Relaxed point defects in GaAs (F-43m)

Each is one defect in a periodic cell, named by the atoms that it adds and removes. Nearby atoms may have rearranged, and its site needn't be the most stable one. Unless it was free, the lattice is the bulk crystal's, which may come from another functional.

One interstitial P atom (As27Ga27P, charge -3), relaxed in r2SCAN:
55
Lattice="-8.4997 0 8.4997 0 8.4997 8.4997 -8.4997 8.4997 0" pbc="T T T"
Ga -2.837 2.852 0.05
Ga -8.483 8.495 0.052
Ga -2.842 5.618 2.884
Ga -5.706 8.488 2.882
Ga -8.492 11.337 3.043
As -4.257 4.192 4.32
As -7.134 7.077 4.317
As -9.964 9.87 4.288
As -11.753 8.087 4.594
Ga -5.7 5.632 5.701
Ga -8.59 8.507 5.748
Ga -2.855 8.475 5.703
Ga -11.327 11.239 5.754
Ga -5.726 11.359 5.755
Ga -8.474 14.102 5.757
As -7.12 4.212 7.135
As -9.965 6.992 7.14
As -4.279 7.054 7.121
As -12.842 9.863 7.142
As -7.146 9.919 7.098
As -9.916 12.688 7.103
Ga -8.564 5.641 8.548
Ga -11.365 8.465 8.525
Ga -5.757 8.531 8.471
Ga -11.302 14.081 8.478
Ga -5.694 14.139 8.545
Ga -14.194 11.268 8.552
Ga -8.526 11.306 8.57
As -4.307 9.944 9.847
As -7.15 7.077 9.869
As -12.753 12.685 9.87
As -9.89 15.536 9.855
As -9.899 4.192 9.996
As -12.774 7.052 9.991
As -15.636 9.93 9.998
As -9.953 9.878 9.973
As -7.106 12.727 9.991
Ga -5.117 6.22 10.838
Ga -3.436 7.901 10.766
Ga -8.511 8.452 11.365
Ga -11.378 11.321 11.363
Ga -5.672 11.28 11.377
Ga -8.552 14.164 11.377
As -9.917 7.036 12.817
As -7.078 9.846 12.789
As -12.792 9.915 12.818
As -15.521 12.812 12.806
As -9.99 12.759 12.787
P -13.811 14.536 13.089
Ga -11.55 14.261 14.034
Ga -14.082 16.789 14.04
Ga -8.527 11.31 14.184
As -9.931 9.901 15.63
As -12.73 12.737 15.655
As -15.603 15.602 15.66

One interstitial P atom (As27Ga27P, charge -1), loosely relaxed in r2SCAN:
55
Lattice="-8.4997 0 8.4997 0 8.4997 8.4997 -8.4997 8.4997 0" pbc="T T T"
Ga -2.82 2.841 0.037
Ga -8.489 8.504 0.041
Ga -5.632 2.845 2.857
Ga -8.483 5.701 2.856
Ga -11.322 8.51 2.927
As -4.207 4.267 4.275
As -7.064 7.13 4.274
As -9.911 9.923 4.262
As -7.94 11.892 4.702
Ga -8.489 2.841 5.666
Ga -11.333 5.688 5.708
Ga -5.627 5.707 5.668
Ga -14.155 8.482 5.71
Ga -8.446 8.582 5.706
Ga -11.265 11.376 5.708
As -7.059 4.273 7.065
As -9.896 7.138 7.073
As -4.23 7.11 7.124
As -12.706 9.926 7.075
As -6.993 9.948 7.155
As -9.911 12.835 7.162
Ga -5.631 2.841 8.45
Ga -8.491 5.704 8.448
Ga -14.139 5.687 8.532
Ga -11.306 8.526 8.525
Ga -8.471 11.367 8.516
Ga -5.647 8.528 8.551
Ga -11.317 14.191 8.551
As -9.931 4.313 9.857
As -12.723 7.112 9.946
As -7.096 7.108 9.885
As -15.524 9.911 9.863
As -9.885 9.944 9.935
As -12.72 12.736 9.884
As -4.206 9.913 9.967
As -7.055 12.774 9.962
As -9.919 15.624 9.968
Ga -8.563 2.785 11.081
Ga -5.604 5.719 11.16
Ga -8.476 8.516 11.349
Ga -11.311 11.356 11.347
Ga -11.301 5.69 11.359
Ga -14.144 8.538 11.357
As -9.879 7.099 12.772
As -7.053 9.917 12.773
As -12.733 9.959 12.77
As -9.909 12.78 12.772
As -12.728 15.603 12.775
P -14.688 13.657 13.221
Ga -14.128 11.433 14.14
Ga -16.93 14.186 14.148
Ga -11.312 8.523 14.202
As -9.892 9.934 15.617
As -12.691 12.744 15.666
As -15.595 15.618 15.665

One interstitial P atom (As27Ga27P, charge +1, atomic moments summing to 1.1 μB), loosely relaxed in r2SCAN:
55
Lattice="-8.4997 0 8.4997 0 8.4997 8.4997 -8.4997 8.4997 0" pbc="T T T"
P -7.65 9.356 1.769
Ga -2.851 5.655 2.832
Ga -0.165 2.792 2.919
Ga -5.722 8.345 2.906
As -4.265 4.234 4.244
As -7.138 7.003 4.337
As -9.997 9.864 4.341
Ga -2.849 2.848 5.67
Ga -5.649 5.655 5.667
Ga -8.524 8.474 5.721
Ga -5.691 11.305 5.663
As -7.133 4.273 7.03
As -12.725 9.862 7.03
As -9.946 7.047 7.111
As -4.248 7.098 7.06
As -7.093 9.9 7.093
As -9.9 12.746 7.059
Ga -5.382 3.111 8.162
Ga -0.089 8.413 8.341
Ga -2.728 5.768 8.423
Ga -8.506 5.651 8.523
Ga -11.345 8.486 8.521
Ga -5.663 8.49 8.493
Ga -8.509 11.327 8.49
Ga -2.859 11.316 8.487
Ga -5.685 14.137 8.485
As -9.94 4.22 9.905
As -12.787 7.064 9.904
As -7.084 7.072 9.904
As -9.925 9.908 9.902
As -4.252 9.901 9.911
As -7.097 12.739 9.908
As -12.592 12.904 9.867
As -9.904 15.591 9.917
As -14.572 10.956 10.371
Ga -5.67 5.66 11.308
Ga -8.513 8.483 11.31
Ga -2.854 8.484 11.333
Ga -11.338 11.323 11.307
Ga -5.674 11.323 11.31
Ga -8.513 14.138 11.331
As -9.927 7.075 12.729
As -12.777 9.887 12.73
As -7.091 9.903 12.715
As -15.61 12.725 12.736
As -9.94 12.739 12.739
As -12.751 15.554 12.74
Ga -8.506 5.664 14.138
Ga -11.339 8.5 14.135
Ga -5.681 8.487 14.11
Ga -8.506 11.314 14.11
Ga -11.347 14.145 14.169
As -9.938 9.937 15.539
As -15.562 15.561 15.54
As -12.771 12.726 15.566

One interstitial P atom (As27Ga27P, charge -2, atomic moments summing to 0.6 μB), relaxed in r2SCAN:
55
Lattice="-8.4997 0 8.4997 0 8.4997 8.4997 -8.4997 8.4997 0" pbc="T T T"
Ga -2.816 2.838 0.059
Ga -5.699 5.641 0.06
Ga -8.501 8.525 0.059
Ga -2.84 5.622 2.866
Ga -5.706 8.495 2.867
Ga -8.494 11.335 3.046
As -9.991 9.834 4.234
As -4.259 4.192 4.292
As -7.133 7.075 4.295
As -11.821 8.03 4.701
Ga -5.697 5.631 5.674
Ga -8.606 8.48 5.714
Ga -2.851 8.484 5.671
Ga -11.356 11.217 5.713
Ga -5.725 11.351 5.741
Ga -8.49 14.101 5.74
As -7.105 4.221 7.121
As -4.272 7.061 7.084
As -7.173 9.92 7.064
As -9.918 12.656 7.064
As -9.941 6.983 7.166
As -12.845 9.87 7.16
Ga -5.758 8.534 8.411
Ga -11.288 14.087 8.412
Ga -11.36 8.464 8.529
Ga -8.517 5.631 8.562
Ga -14.192 11.307 8.56
Ga -8.532 11.302 8.559
As -4.336 9.937 9.827
As -9.896 15.517 9.837
As -7.104 7.108 9.868
As -12.708 12.73 9.861
As -9.886 4.197 9.994
As -12.775 7.056 9.983
As -15.63 9.948 9.993
As -9.951 9.881 9.966
As -7.119 12.721 9.983
Ga -5.141 6.188 10.931
Ga -3.303 8.039 10.865
Ga -8.508 8.462 11.36
Ga -11.365 11.329 11.363
Ga -5.686 11.28 11.375
Ga -8.554 14.156 11.379
As -9.913 7.037 12.797
As -7.087 9.849 12.793
As -12.794 9.925 12.798
As -15.519 12.817 12.8
As -9.983 12.755 12.797
P -13.794 14.538 13.158
Ga -11.514 14.19 14.115
Ga -14.172 16.798 14.107
Ga -8.523 11.311 14.193
As -9.937 9.902 15.618
As -12.749 12.71 15.687
As -15.644 15.583 15.692

One interstitial P atom (As27Ga27P, atomic moments summing to 0.5 μB), loosely relaxed in r2SCAN:
55
Lattice="-8.4997 0 8.4997 0 8.4997 8.4997 -8.4997 8.4997 0" pbc="T T T"
Ga -2.797 2.822 0.026
Ga -8.484 8.513 0.029
Ga -5.617 2.838 2.84
Ga -8.465 5.688 2.838
Ga -11.329 8.472 2.882
As -9.929 9.869 4.234
As -4.197 4.257 4.257
As -7.042 7.105 4.254
As -7.93 11.887 4.701
Ga -8.468 2.841 5.655
Ga -11.3 5.681 5.68
Ga -5.614 5.688 5.658
Ga -14.13 8.501 5.683
Ga -8.448 8.533 5.671
Ga -11.268 11.348 5.67
As -7.04 4.261 7.059
As -9.882 7.116 7.069
As -4.213 7.098 7.098
As -12.69 9.918 7.069
As -7.008 9.913 7.126
As -9.898 12.798 7.13
Ga -5.616 2.836 8.447
Ga -8.467 5.685 8.446
Ga -14.124 5.679 8.527
Ga -11.287 8.515 8.51
Ga -5.622 8.512 8.527
Ga -8.446 11.361 8.503
Ga -11.299 14.187 8.522
As -9.912 4.302 9.857
As -12.702 7.103 9.933
As -7.083 7.106 9.88
As -15.503 9.9 9.863
As -9.867 9.937 9.914
As -4.201 9.906 9.943
As -12.698 12.728 9.878
As -7.038 12.765 9.943
As -9.897 15.602 9.94
Ga -8.595 2.72 11.073
Ga -5.575 5.73 11.156
Ga -11.29 5.678 11.348
Ga -14.126 8.518 11.347
Ga -8.459 8.521 11.337
Ga -11.284 11.35 11.333
As -9.867 7.099 12.753
As -12.711 9.949 12.752
As -7.038 9.921 12.757
As -9.885 12.769 12.754
As -12.72 15.587 12.759
P -14.764 13.548 13.202
Ga -11.297 8.518 14.19
Ga -14.055 11.363 14.223
Ga -16.956 14.256 14.228
As -9.875 9.932 15.595
As -12.656 12.759 15.662
As -15.551 15.644 15.665
